Relaxed structures from a DFT study of the gas-phase silylation WOCl4 + Si2H6 → WO(SiH3)Cl3 + SiH3Cl

They can include metastable forms and fragments. Learned potentials proposed many of the starting structures.

A free molecule (3 Cl, 3 H, 1 O, 1 Si and 1 W atoms, singlet), relaxed in ωB97X-D3(BJ):
9
pbc="F F F"
W 0.288 1.162 0.049
Cl 2.185 0.098 0.717
Cl -1.574 1.106 -1.257
Cl 1.421 2.482 -1.442
O -0.297 1.787 1.482
Si -0.423 -1.304 0.137
H 0.104 -1.845 -1.144
H 0.191 -2.024 1.277
H -1.896 -1.462 0.181
